Relaxed structures from a DFT study of these cases:
- the reaction Ru(tmm)(CO)3 → Ru(tmm)(CO)2* + CO (Ru(tmm)(CO)3 = tricarbonyl(trimethylenemethane)ruthenium) on TiN(111), with a full layer of O in the places of the next N, and H on one O in three
- the reaction O-H* + Ru(tmm)(CO)3 → O-Ru(CO)3(tmm·H)* (Ru(tmm)(CO)3 = tricarbonyl(trimethylenemethane)ruthenium) on TiN(111), with a full layer of O in the places of the next N, and H on one O in three
- tricarbonyl(trimethylenemethane)ruthenium adsorbed on TiN(111), with a full layer of O in the places of the next N, and H on one O in three

They can include metastable forms and reference structures, such as a clean host or a free molecule. Learned potentials proposed many of the starting structures, and made any amorphous part.

A slab (C7H10N36O27RuTi48), relaxed in r2SCAN+rVV10 with the first 48 atoms held:
129
Lattice="10.3475 0 0 -5.1737 8.9612 0 0 0 30" pbc="T T F"
O 1.725 0 6
O 6.898 0 6
O -0.862 1.494 6
O 4.312 1.494 6
O 1.725 2.987 6
O 6.898 2.987 6
O -0.862 4.481 6
O 4.312 4.481 6
O -3.449 5.974 6
O 1.725 5.974 6
O -0.862 7.468 6
O 4.312 7.468 6
Ti 3.449 0 6.95
Ti 8.623 0 6.95
Ti 0.862 1.494 6.95
Ti 6.036 1.494 6.95
Ti -1.725 2.987 6.95
Ti 3.449 2.987 6.95
Ti 0.862 4.481 6.95
Ti 6.036 4.481 6.95
Ti -1.725 5.974 6.95
Ti 3.449 5.974 6.95
Ti -4.312 7.468 6.95
Ti 0.862 7.468 6.95
N 0 0 8.17
N 5.174 0 8.17
N 2.587 1.494 8.17
N 7.761 1.494 8.17
N 0 2.987 8.17
N 5.174 2.987 8.17
N -2.587 4.481 8.17
N 2.587 4.481 8.17
N 0 5.974 8.17
N 5.174 5.974 8.17
N -2.587 7.468 8.17
N 2.587 7.468 8.17
Ti 1.725 0 9.389
Ti 6.898 0 9.389
Ti -0.862 1.494 9.389
Ti 4.312 1.494 9.389
Ti 1.725 2.987 9.389
Ti 6.898 2.987 9.389
Ti -0.862 4.481 9.389
Ti 4.312 4.481 9.389
Ti -3.449 5.974 9.389
Ti 1.725 5.974 9.389
Ti -0.862 7.468 9.389
Ti 4.312 7.468 9.389
N 0.861 1.497 10.612
N 6.034 1.497 10.613
N -1.72 2.986 10.613
N 3.454 2.987 10.613
N 0.86 4.476 10.613
N 6.034 4.476 10.612
N -1.727 5.977 10.612
N 3.446 5.977 10.612
N -4.307 7.467 10.611
N 0.865 7.467 10.613
N -1.726 8.958 10.611
N 3.446 8.957 10.612
Ti 5.174 -0.001 11.834
Ti 2.587 1.493 11.834
Ti 7.759 1.493 11.835
Ti -2.586 4.478 11.834
Ti 2.586 4.479 11.834
Ti -0.001 5.972 11.834
Ti 5.172 5.973 11.83
Ti -2.586 7.468 11.849
Ti 2.584 7.468 11.849
Ti 5.173 8.96 11.83
Ti 0.001 2.987 11.852
Ti 5.174 2.988 11.851
N -0.858 1.503 13.067
N 4.317 1.504 13.069
N 1.713 2.986 13.069
N 6.886 2.986 13.069
N -0.856 4.467 13.069
N 4.316 4.468 13.067
N -3.444 5.983 13.062
N 1.729 5.981 13.068
N -0.875 7.467 13.065
N 4.297 7.467 13.064
N -3.443 8.949 13.062
N 1.73 8.951 13.068
Ti 3.484 0.065 14.247
Ti 8.662 0.069 14.249
Ti 0.902 1.422 14.243
Ti 6.076 4.549 14.245
Ti -1.689 5.906 14.246
Ti 3.489 5.902 14.247
Ti 0.78 7.466 14.245
Ti 5.958 7.466 14.244
Ti 6.075 1.423 14.254
Ti 3.367 2.984 14.255
Ti 8.541 2.988 14.255
Ti 0.901 4.547 14.255
O 2.586 1.487 15.27
O 7.761 1.49 15.27
O -2.588 4.482 15.27
O 2.587 4.48 15.27
O -0.002 5.972 15.271
O 5.171 5.978 15.259
O -0.003 8.959 15.271
O 5.171 8.953 15.26
O 0.002 2.976 15.384
O 5.176 2.995 15.384
O -2.595 7.466 15.37
O 2.585 7.466 15.381
H 0.028 2.908 16.345
H 5.201 3.059 16.345
H -2.592 7.466 16.344
H 2.581 7.464 16.343
H -0.825 6.551 17.505
H -0.822 8.383 17.501
O 0.794 1.016 17.898
O 5.964 4.971 17.904
C -1.062 7.469 18.034
C 1.26 0.034 18.251
C 6.43 5.953 18.256
Ru -3.077 7.474 19.086
C -1.031 7.472 19.461
H 3.902 0.661 19.587
H -1.28 5.322 19.597
C -1.482 6.267 20.086
C -1.477 8.68 20.081
C -4.274 7.475 20.567
H -1.572 6.238 21.164
H -1.568 8.715 21.159
O 5.394 7.477 21.487

A slab (C7H10N36O27RuTi48), relaxed in r2SCAN+rVV10 with the first 48 atoms held:
129
Lattice="10.3475 0 0 -5.1737 8.9612 0 0 0 30" pbc="T T F"
O 1.725 0 6
O 6.898 0 6
O -0.862 1.494 6
O 4.312 1.494 6
O 1.725 2.987 6
O 6.898 2.987 6
O -0.862 4.481 6
O 4.312 4.481 6
O -3.449 5.974 6
O 1.725 5.974 6
O -0.862 7.468 6
O 4.312 7.468 6
Ti 3.449 0 6.95
Ti 8.623 0 6.95
Ti 0.862 1.494 6.95
Ti 6.036 1.494 6.95
Ti -1.725 2.987 6.95
Ti 3.449 2.987 6.95
Ti 0.862 4.481 6.95
Ti 6.036 4.481 6.95
Ti -1.725 5.974 6.95
Ti 3.449 5.974 6.95
Ti -4.312 7.468 6.95
Ti 0.862 7.468 6.95
N 0 0 8.17
N 5.174 0 8.17
N 2.587 1.494 8.17
N 7.761 1.494 8.17
N 0 2.987 8.17
N 5.174 2.987 8.17
N -2.587 4.481 8.17
N 2.587 4.481 8.17
N 0 5.974 8.17
N 5.174 5.974 8.17
N -2.587 7.468 8.17
N 2.587 7.468 8.17
Ti 1.725 0 9.389
Ti 6.898 0 9.389
Ti -0.862 1.494 9.389
Ti 4.312 1.494 9.389
Ti 1.725 2.987 9.389
Ti 6.898 2.987 9.389
Ti -0.862 4.481 9.389
Ti 4.312 4.481 9.389
Ti -3.449 5.974 9.389
Ti 1.725 5.974 9.389
Ti -0.862 7.468 9.389
Ti 4.312 7.468 9.389
N 0.86 1.498 10.612
N 6.033 1.498 10.612
N -1.72 2.988 10.612
N 3.454 2.987 10.613
N 0.861 4.477 10.612
N 6.034 4.476 10.613
N -1.727 5.976 10.614
N 3.447 5.977 10.613
N -4.308 7.466 10.612
N 0.866 7.466 10.611
N -1.728 8.957 10.611
N 3.446 8.957 10.61
Ti 2.585 1.492 11.832
Ti 7.759 1.495 11.829
Ti 2.587 4.479 11.837
Ti 7.76 4.478 11.838
Ti -0.001 5.972 11.834
Ti 5.174 5.971 11.834
Ti 2.587 7.468 11.849
Ti -5.174 8.959 11.829
Ti -0.002 8.959 11.829
Ti 0 2.989 11.853
Ti 5.174 2.988 11.853
Ti -2.588 7.467 11.85
N -0.857 1.506 13.063
N 4.315 1.503 13.065
N 1.712 2.986 13.068
N 6.886 2.987 13.07
N -0.856 4.468 13.071
N 4.317 4.47 13.072
N -3.445 5.981 13.07
N 1.73 5.982 13.068
N -0.876 7.465 13.066
N 4.299 7.465 13.062
N -3.443 8.948 13.065
N 1.729 8.951 13.059
Ti 3.491 0.069 14.249
Ti 8.661 0.069 14.237
Ti 0.903 1.422 14.244
Ti 6.077 1.424 14.241
Ti 0.784 7.466 14.244
Ti 5.953 7.466 14.245
Ti 3.367 2.987 14.252
Ti 8.541 2.984 14.253
Ti 0.901 4.549 14.256
Ti 6.072 4.55 14.26
Ti -1.684 5.9 14.251
Ti 3.486 5.908 14.252
O 2.585 1.488 15.266
O 7.76 1.485 15.274
O 2.586 4.481 15.274
O 7.759 4.478 15.274
O 0.003 5.976 15.276
O 5.17 5.977 15.278
O -0.001 8.954 15.259
O 5.169 8.954 15.258
O 0.002 2.979 15.379
O 5.171 2.977 15.381
O -2.589 7.468 15.38
O 2.586 7.492 15.359
H 0.011 2.907 16.34
H 5.167 2.901 16.342
H -2.59 7.479 16.342
H 2.593 7.575 16.327
H 1.749 6.209 17.632
H 3.589 6.24 17.623
O 5.541 1.21 17.884
O -0.28 1.25 17.877
C 2.668 6.495 18.137
C 6.391 0.552 18.274
C 9.229 0.578 18.269
Ru 2.647 8.562 19.137
C 2.673 6.518 19.564
H 0.522 6.739 19.687
H 4.819 6.789 19.67
C 1.462 6.967 20.174
C 3.878 6.995 20.164
C 7.814 0.774 20.628
H 1.428 7.086 21.249
H 3.918 7.115 21.24
O 7.807 1.443 21.557

A slab (C7H10N36O27RuTi48), relaxed in r2SCAN+rVV10 with the first 48 atoms held:
129
Lattice="10.3475 0 0 -5.1737 8.9612 0 0 0 30" pbc="T T F"
O 1.725 0 6
O 6.898 0 6
O -0.862 1.494 6
O 4.312 1.494 6
O 1.725 2.987 6
O 6.898 2.987 6
O -0.862 4.481 6
O 4.312 4.481 6
O -3.449 5.974 6
O 1.725 5.974 6
O -0.862 7.468 6
O 4.312 7.468 6
Ti 3.449 0 6.95
Ti 8.623 0 6.95
Ti 0.862 1.494 6.95
Ti 6.036 1.494 6.95
Ti -1.725 2.987 6.95
Ti 3.449 2.987 6.95
Ti 0.862 4.481 6.95
Ti 6.036 4.481 6.95
Ti -1.725 5.974 6.95
Ti 3.449 5.974 6.95
Ti -4.312 7.468 6.95
Ti 0.862 7.468 6.95
N 0 0 8.17
N 5.174 0 8.17
N 2.587 1.494 8.17
N 7.761 1.494 8.17
N 0 2.987 8.17
N 5.174 2.987 8.17
N -2.587 4.481 8.17
N 2.587 4.481 8.17
N 0 5.974 8.17
N 5.174 5.974 8.17
N -2.587 7.468 8.17
N 2.587 7.468 8.17
Ti 1.725 0 9.389
Ti 6.898 0 9.389
Ti -0.862 1.494 9.389
Ti 4.312 1.494 9.389
Ti 1.725 2.987 9.389
Ti 6.898 2.987 9.389
Ti -0.862 4.481 9.389
Ti 4.312 4.481 9.389
Ti -3.449 5.974 9.389
Ti 1.725 5.974 9.389
Ti -0.862 7.468 9.389
Ti 4.312 7.468 9.389
N 0.86 1.497 10.613
N 6.034 1.497 10.612
N -1.72 2.987 10.612
N 3.453 2.986 10.612
N 0.86 4.476 10.612
N 6.034 4.476 10.612
N -1.727 5.978 10.612
N 3.447 5.977 10.612
N -4.307 7.467 10.612
N 0.866 7.467 10.612
N -1.727 8.957 10.612
N 3.447 8.957 10.611
Ti 2.585 1.493 11.834
Ti 7.76 1.493 11.831
Ti -2.587 4.48 11.833
Ti 2.587 4.478 11.833
Ti -0.001 5.973 11.833
Ti 5.173 5.973 11.833
Ti -0.001 8.959 11.831
Ti 5.173 8.959 11.833
Ti 0 2.987 11.851
Ti 5.174 2.988 11.852
Ti -2.587 7.468 11.851
Ti 2.587 7.467 11.85
N -0.856 1.503 13.067
N 4.317 1.502 13.067
N 1.712 2.985 13.068
N 6.886 2.986 13.067
N -0.857 4.468 13.067
N 4.317 4.469 13.067
N -3.444 5.982 13.068
N 1.728 5.983 13.065
N -0.876 7.466 13.067
N 4.299 7.468 13.065
N -3.443 8.949 13.067
N 1.73 8.95 13.065
Ti 8.663 0.069 14.249
Ti 0.904 1.421 14.249
Ti 8.54 2.986 14.249
Ti 0.902 4.548 14.247
Ti -1.684 5.901 14.249
Ti 3.487 5.907 14.24
Ti 0.78 7.466 14.248
Ti 5.955 7.466 14.246
Ti 3.49 0.069 14.251
Ti 6.075 1.422 14.251
Ti 3.37 2.985 14.252
Ti 6.074 4.546 14.252
O 2.586 1.491 15.269
O 7.76 1.49 15.266
O 2.587 4.48 15.273
O 7.76 4.478 15.268
O 0.001 5.971 15.27
O 5.171 5.971 15.273
O -0.001 8.958 15.266
O 5.172 8.957 15.27
O -0.001 2.985 15.381
O 5.175 2.982 15.371
O -2.588 7.465 15.382
O 2.581 7.474 15.368
H -0.009 2.977 16.344
H 5.178 2.98 16.338
H -2.58 7.466 16.344
H 2.564 7.501 16.334
H 2.287 5.472 17.303
H 4.459 6.748 17.303
O 5.021 3.311 18.267
C 2.069 5.936 18.259
C 4.159 7.166 18.259
H 1.064 5.793 18.639
H 4.772 7.975 18.638
C 2.789 7.104 18.672
C 4.523 4.157 18.865
Ru 3.679 5.592 19.782
C 2.546 7.517 20.02
H 1.553 7.393 20.432
H 3.138 8.326 20.431
C 2.639 4.536 20.995
C 5.106 5.995 20.993
O 1.99 3.922 21.708
O 5.956 6.272 21.706

A slab (C7H10N36O27RuTi48), relaxed in r2SCAN+rVV10 with the first 48 atoms held:
129
Lattice="10.3475 0 0 -5.1737 8.9612 0 0 0 30" pbc="T T F"
O 1.725 0 6
O 6.898 0 6
O -0.862 1.494 6
O 4.312 1.494 6
O 1.725 2.987 6
O 6.898 2.987 6
O -0.862 4.481 6
O 4.312 4.481 6
O -3.449 5.974 6
O 1.725 5.974 6
O -0.862 7.468 6
O 4.312 7.468 6
Ti 3.449 0 6.95
Ti 8.623 0 6.95
Ti 0.862 1.494 6.95
Ti 6.036 1.494 6.95
Ti -1.725 2.987 6.95
Ti 3.449 2.987 6.95
Ti 0.862 4.481 6.95
Ti 6.036 4.481 6.95
Ti -1.725 5.974 6.95
Ti 3.449 5.974 6.95
Ti -4.312 7.468 6.95
Ti 0.862 7.468 6.95
N 0 0 8.17
N 5.174 0 8.17
N 2.587 1.494 8.17
N 7.761 1.494 8.17
N 0 2.987 8.17
N 5.174 2.987 8.17
N -2.587 4.481 8.17
N 2.587 4.481 8.17
N 0 5.974 8.17
N 5.174 5.974 8.17
N -2.587 7.468 8.17
N 2.587 7.468 8.17
Ti 1.725 0 9.389
Ti 6.898 0 9.389
Ti -0.862 1.494 9.389
Ti 4.312 1.494 9.389
Ti 1.725 2.987 9.389
Ti 6.898 2.987 9.389
Ti -0.862 4.481 9.389
Ti 4.312 4.481 9.389
Ti -3.449 5.974 9.389
Ti 1.725 5.974 9.389
Ti -0.862 7.468 9.389
Ti 4.312 7.468 9.389
N 0.86 1.496 10.612
N 6.033 1.497 10.613
N -1.72 2.987 10.611
N 3.452 2.987 10.613
N 0.86 4.477 10.611
N 6.033 4.477 10.612
N -1.726 5.978 10.612
N 3.447 5.978 10.613
N -4.307 7.467 10.613
N 0.867 7.468 10.613
N -1.727 8.957 10.612
N 3.447 8.956 10.612
Ti 2.586 1.491 11.835
Ti 7.759 1.492 11.829
Ti 0.001 2.987 11.849
Ti 5.171 2.988 11.849
Ti 2.587 4.48 11.835
Ti 7.76 4.479 11.83
Ti 0 5.974 11.834
Ti 5.172 5.974 11.835
Ti -5.172 8.958 11.834
Ti -0.001 8.96 11.834
Ti -2.587 7.467 11.852
Ti 2.587 7.469 11.851
N -0.857 1.502 13.062
N 4.316 1.501 13.068
N 1.712 2.986 13.065
N 6.884 2.986 13.064
N -0.857 4.469 13.062
N 4.316 4.47 13.068
N -3.445 5.983 13.067
N 1.73 5.984 13.069
N -0.874 7.467 13.069
N 4.3 7.466 13.069
N -3.443 8.948 13.07
N 1.729 8.949 13.067
Ti 8.662 0.069 14.245
Ti 0.898 1.426 14.246
Ti 6.075 1.421 14.247
Ti 3.367 2.986 14.245
Ti 8.545 2.986 14.243
Ti 0.898 4.545 14.248
Ti 6.075 4.55 14.249
Ti -1.685 5.902 14.244
Ti 3.487 0.067 14.255
Ti 3.488 5.904 14.254
Ti 0.781 7.464 14.254
Ti 5.954 7.469 14.255
O -0.002 0.002 15.27
O 5.173 -0.001 15.27
O 2.585 1.491 15.271
O 7.758 1.497 15.259
O 2.584 4.478 15.272
O 7.757 4.472 15.26
O -0.001 5.968 15.27
O 5.174 5.97 15.27
O -0.008 2.985 15.37
O 5.172 2.985 15.381
O -2.584 7.456 15.384
O 2.589 7.475 15.384
H -0.005 2.982 16.344
H 5.169 2.983 16.343
H -2.558 7.388 16.345
H 2.613 7.54 16.345
H 1.754 2.047 17.506
H 1.768 3.88 17.504
O 8.539 0.482 17.902
O -1.784 5.491 17.898
C 1.522 2.966 18.035
C 9.007 1.464 18.253
C -1.324 4.506 18.251
Ru -0.494 2.981 19.086
C 1.552 2.967 19.463
H 1.291 0.819 19.595
H 1.322 5.119 19.591
C 1.093 1.764 20.085
C 1.111 4.177 20.083
C -1.693 2.99 20.564
H 1.001 1.734 21.164
H 1.019 4.211 21.161
O 7.975 2.995 21.485

A slab (C7H10N36O27RuTi48), relaxed in r2SCAN+rVV10 with the first 48 atoms held:
129
Lattice="10.3475 0 0 -5.1737 8.9612 0 0 0 30" pbc="T T F"
O 1.725 0 6
O 6.898 0 6
O -0.862 1.494 6
O 4.312 1.494 6
O 1.725 2.987 6
O 6.898 2.987 6
O -0.862 4.481 6
O 4.312 4.481 6
O -3.449 5.974 6
O 1.725 5.974 6
O -0.862 7.468 6
O 4.312 7.468 6
Ti 3.449 0 6.95
Ti 8.623 0 6.95
Ti 0.862 1.494 6.95
Ti 6.036 1.494 6.95
Ti -1.725 2.987 6.95
Ti 3.449 2.987 6.95
Ti 0.862 4.481 6.95
Ti 6.036 4.481 6.95
Ti -1.725 5.974 6.95
Ti 3.449 5.974 6.95
Ti -4.312 7.468 6.95
Ti 0.862 7.468 6.95
N 0 0 8.17
N 5.174 0 8.17
N 2.587 1.494 8.17
N 7.761 1.494 8.17
N 0 2.987 8.17
N 5.174 2.987 8.17
N -2.587 4.481 8.17
N 2.587 4.481 8.17
N 0 5.974 8.17
N 5.174 5.974 8.17
N -2.587 7.468 8.17
N 2.587 7.468 8.17
Ti 1.725 0 9.389
Ti 6.898 0 9.389
Ti -0.862 1.494 9.389
Ti 4.312 1.494 9.389
Ti 1.725 2.987 9.389
Ti 6.898 2.987 9.389
Ti -0.862 4.481 9.389
Ti 4.312 4.481 9.389
Ti -3.449 5.974 9.389
Ti 1.725 5.974 9.389
Ti -0.862 7.468 9.389
Ti 4.312 7.468 9.389
N 0.86 1.498 10.612
N 6.033 1.497 10.613
N -1.72 2.986 10.613
N 3.453 2.987 10.613
N 0.86 4.476 10.612
N 6.034 4.476 10.612
N -1.727 5.977 10.612
N 3.446 5.977 10.612
N -4.307 7.467 10.611
N 0.865 7.467 10.613
N -1.727 8.958 10.612
N 3.446 8.957 10.611
Ti 2.586 1.493 11.834
Ti 7.758 1.492 11.834
Ti 2.585 4.479 11.834
Ti 7.761 4.478 11.834
Ti -0.002 5.973 11.834
Ti 5.173 5.972 11.83
Ti -2.585 7.468 11.849
Ti 2.586 7.468 11.849
Ti -5.173 8.96 11.829
Ti -0.001 8.96 11.835
Ti 0 2.988 11.852
Ti 5.174 2.987 11.852
N -0.858 1.501 13.066
N 4.317 1.504 13.069
N 1.711 2.986 13.069
N 6.885 2.985 13.069
N -0.856 4.467 13.069
N 4.317 4.469 13.066
N -3.442 5.983 13.065
N 1.729 5.981 13.066
N -0.875 7.467 13.068
N 4.299 7.467 13.062
N -3.442 8.949 13.065
N 1.729 8.952 13.066
Ti 8.66 0.064 14.248
Ti 0.902 1.422 14.246
Ti 6.076 4.549 14.248
Ti -1.683 5.901 14.249
Ti 3.487 5.906 14.247
Ti 0.787 7.466 14.243
Ti 5.956 7.466 14.242
Ti 3.49 0.07 14.25
Ti 6.076 1.424 14.254
Ti 3.367 2.987 14.251
Ti 8.541 2.985 14.251
Ti 0.902 4.547 14.255
O 2.585 1.491 15.268
O 7.76 1.486 15.272
O 2.585 4.484 15.272
O 7.758 4.479 15.268
O -0.001 5.972 15.272
O 5.175 5.978 15.26
O -0.001 8.959 15.272
O 5.174 8.952 15.26
O -0.004 2.976 15.384
O 5.17 2.995 15.384
O -2.587 7.466 15.38
O 2.593 7.466 15.371
H -0.027 2.91 16.345
H 5.147 3.057 16.345
H -2.59 7.464 16.343
H 2.591 7.465 16.344
H 0.847 6.554 17.512
H 0.852 8.387 17.512
O 9.584 1.005 17.912
O 4.403 4.963 17.911
C 1.087 7.47 18.043
C 9.116 0.024 18.267
C 3.937 5.944 18.267
Ru 3.1 7.466 19.1
C 1.052 7.471 19.47
H 6.475 0.659 19.6
H 1.291 5.32 19.601
C 1.497 6.263 20.093
C 1.502 8.677 20.092
C 4.291 7.463 20.585
H 1.584 6.231 21.172
H 1.59 8.709 21.171
O 4.972 7.464 21.505

A slab (C7H10N36O27RuTi48), relaxed in r2SCAN+rVV10 with the first 48 atoms held:
129
Lattice="10.3475 0 0 -5.1737 8.9612 0 0 0 30" pbc="T T F"
O 1.725 0 6
O 6.898 0 6
O -0.862 1.494 6
O 4.312 1.494 6
O 1.725 2.987 6
O 6.898 2.987 6
O -0.862 4.481 6
O 4.312 4.481 6
O -3.449 5.974 6
O 1.725 5.974 6
O -0.862 7.468 6
O 4.312 7.468 6
Ti 3.449 0 6.95
Ti 8.623 0 6.95
Ti 0.862 1.494 6.95
Ti 6.036 1.494 6.95
Ti -1.725 2.987 6.95
Ti 3.449 2.987 6.95
Ti 0.862 4.481 6.95
Ti 6.036 4.481 6.95
Ti -1.725 5.974 6.95
Ti 3.449 5.974 6.95
Ti -4.312 7.468 6.95
Ti 0.862 7.468 6.95
N 0 0 8.17
N 5.174 0 8.17
N 2.587 1.494 8.17
N 7.761 1.494 8.17
N 0 2.987 8.17
N 5.174 2.987 8.17
N -2.587 4.481 8.17
N 2.587 4.481 8.17
N 0 5.974 8.17
N 5.174 5.974 8.17
N -2.587 7.468 8.17
N 2.587 7.468 8.17
Ti 1.725 0 9.389
Ti 6.898 0 9.389
Ti -0.862 1.494 9.389
Ti 4.312 1.494 9.389
Ti 1.725 2.987 9.389
Ti 6.898 2.987 9.389
Ti -0.862 4.481 9.389
Ti 4.312 4.481 9.389
Ti -3.449 5.974 9.389
Ti 1.725 5.974 9.389
Ti -0.862 7.468 9.389
Ti 4.312 7.468 9.389
N 0.861 1.496 10.613
N 6.033 1.498 10.612
N -1.72 2.987 10.612
N 3.453 2.986 10.613
N 0.861 4.476 10.612
N 6.033 4.477 10.612
N -1.728 5.978 10.612
N 3.447 5.977 10.613
N -4.308 7.467 10.613
N 0.866 7.468 10.611
N -1.728 8.957 10.612
N 3.448 8.957 10.611
Ti 2.586 1.492 11.838
Ti 7.761 1.493 11.829
Ti 2.588 4.477 11.834
Ti 7.76 4.479 11.831
Ti -0.001 5.973 11.829
Ti 5.172 5.973 11.836
Ti 2.588 7.468 11.849
Ti -5.173 8.959 11.835
Ti -0.002 8.96 11.83
Ti 0.002 2.987 11.85
Ti 5.174 2.987 11.853
Ti -2.588 7.469 11.853
N -0.855 1.503 13.066
N 4.315 1.502 13.069
N 1.713 2.985 13.07
N 6.886 2.987 13.065
N -0.857 4.468 13.064
N 4.316 4.47 13.072
N -3.445 5.983 13.068
N 1.731 5.982 13.062
N -0.878 7.468 13.064
N 4.3 7.466 13.067
N -3.443 8.949 13.071
N 1.729 8.951 13.06
Ti 8.66 0.065 14.244
Ti 6.074 1.423 14.241
Ti 8.539 2.984 14.247
Ti 0.903 4.55 14.246
Ti -1.685 5.901 14.245
Ti 0.781 7.468 14.238
Ti 3.491 0.068 14.255
Ti 0.903 1.421 14.251
Ti 3.368 2.988 14.258
Ti 6.074 4.55 14.253
Ti 3.486 5.908 14.252
Ti 5.955 7.467 14.254
O 2.587 1.49 15.274
O 7.764 1.487 15.262
O -2.586 4.477 15.266
O 2.583 4.483 15.275
O 0.004 5.972 15.255
O 5.171 5.973 15.273
O 0.004 8.957 15.274
O 5.167 8.959 15.277
O -0.003 2.988 15.38
O 5.178 2.984 15.376
O -2.582 7.46 15.384
O 2.565 7.478 15.361
H 5.247 2.941 16.337
H -0.011 3.002 16.342
H -2.546 7.423 16.346
H 2.513 7.53 16.33
H 4.262 7.97 17.518
H 3.536 6.285 17.636
O 6.427 1.88 17.856
O -0.605 6.692 17.996
C 3.678 7.259 18.094
C 6.685 0.838 18.252
C 0.35 7.205 18.358
Ru 1.838 8.134 19.147
H 9.543 0.432 19.522
C 3.726 7.325 19.519
H 2.644 5.463 19.758
C 3.817 8.639 20.07
C 2.846 6.43 20.202
C 0.829 8.653 20.669
H 3.773 8.763 21.145
H 2.773 6.487 21.28
O 0.258 8.948 21.615

A slab (C7H10N36O27RuTi48), relaxed in r2SCAN+rVV10 with the first 48 atoms held:
129
Lattice="10.3475 0 0 -5.1737 8.9612 0 0 0 30" pbc="T T F"
O 1.725 0 6
O 6.898 0 6
O -0.862 1.494 6
O 4.312 1.494 6
O 1.725 2.987 6
O 6.898 2.987 6
O -0.862 4.481 6
O 4.312 4.481 6
O -3.449 5.974 6
O 1.725 5.974 6
O -0.862 7.468 6
O 4.312 7.468 6
Ti 3.449 0 6.95
Ti 8.623 0 6.95
Ti 0.862 1.494 6.95
Ti 6.036 1.494 6.95
Ti -1.725 2.987 6.95
Ti 3.449 2.987 6.95
Ti 0.862 4.481 6.95
Ti 6.036 4.481 6.95
Ti -1.725 5.974 6.95
Ti 3.449 5.974 6.95
Ti -4.312 7.468 6.95
Ti 0.862 7.468 6.95
N 0 0 8.169
N 5.174 0 8.169
N 2.587 1.494 8.169
N 7.761 1.494 8.169
N 0 2.987 8.169
N 5.174 2.987 8.169
N -2.587 4.481 8.169
N 2.587 4.481 8.169
N 0 5.974 8.169
N 5.174 5.974 8.169
N -2.587 7.468 8.169
N 2.587 7.468 8.169
Ti 1.725 0 9.389
Ti 6.898 0 9.389
Ti -0.862 1.494 9.389
Ti 4.312 1.494 9.389
Ti 1.725 2.987 9.389
Ti 6.898 2.987 9.389
Ti -0.862 4.481 9.389
Ti 4.312 4.481 9.389
Ti -3.449 5.974 9.389
Ti 1.725 5.974 9.389
Ti -0.862 7.468 9.389
Ti 4.312 7.468 9.389
N 0.858 1.502 10.608
N 6.037 1.495 10.611
N -1.719 2.986 10.615
N 3.457 2.992 10.616
N 0.861 4.478 10.614
N 6.035 4.475 10.615
N -1.726 5.97 10.617
N 3.449 5.977 10.611
N 0.865 7.465 10.61
N 6.034 7.466 10.61
N -1.728 8.956 10.61
N 3.444 8.96 10.609
Ti -0.003 0.011 11.826
Ti 5.168 0 11.822
Ti 2.582 1.497 11.819
Ti 7.762 1.502 11.832
Ti 2.587 4.487 11.845
Ti 0.003 5.982 11.832
Ti 5.176 5.962 11.829
Ti -2.597 7.46 11.832
Ti -0.001 2.993 11.859
Ti 5.19 2.971 11.85
Ti 7.755 4.467 11.858
Ti 2.584 7.463 11.851
N -3.437 8.947 13.046
N 1.722 8.956 13.045
N -0.867 1.501 13.07
N 4.306 1.511 13.053
N 1.711 2.99 13.063
N 6.884 2.989 13.076
N -0.859 4.457 13.082
N 4.31 4.488 13.08
N -3.436 5.978 13.068
N 1.736 5.982 13.07
N -0.865 7.459 13.063
N 4.305 7.453 13.052
Ti 8.643 0.004 14.24
Ti 3.488 0.063 14.23
Ti 0.908 1.428 14.217
Ti 6.069 1.443 14.215
Ti 3.365 2.997 14.246
Ti 5.968 7.454 14.229
Ti 8.536 2.956 14.274
Ti 0.902 4.553 14.257
Ti 6.063 4.552 14.259
Ti -1.681 5.89 14.261
Ti 3.443 5.988 14.333
Ti 0.86 7.45 14.261
O 5.15 0.009 15.215
O 2.584 1.485 15.249
O -5.154 8.941 15.204
O 2.594 4.484 15.272
O 7.754 4.47 15.275
O 0.001 5.987 15.268
O 5.177 5.982 15.273
O 7.688 1.38 15.432
O 0.012 2.985 15.37
O 5.162 2.984 15.383
O -2.581 7.465 15.369
O 2.606 7.552 15.368
H 0.038 2.943 16.334
H 5.142 2.998 16.346
H -2.587 7.475 16.334
H -0.282 0.999 16.8
Ru 7.628 0.078 17.278
C 0.572 8.348 17.316
H 5.57 7.583 17.746
C 9.58 1.086 17.762
O -0.413 8.02 17.796
H -3.432 8.72 17.763
H -1.015 2.126 17.996
C -4.237 8.297 18.376
C 2.838 7.732 18.536
C 7.203 1.254 18.613
C 0.048 0.464 18.825
H -3.79 7.769 19.218
O 3.079 6.917 19.299
O 6.927 1.977 19.457
C 0.039 0.881 20.096
H -0.575 1.718 20.411
H 0.645 0.399 20.853
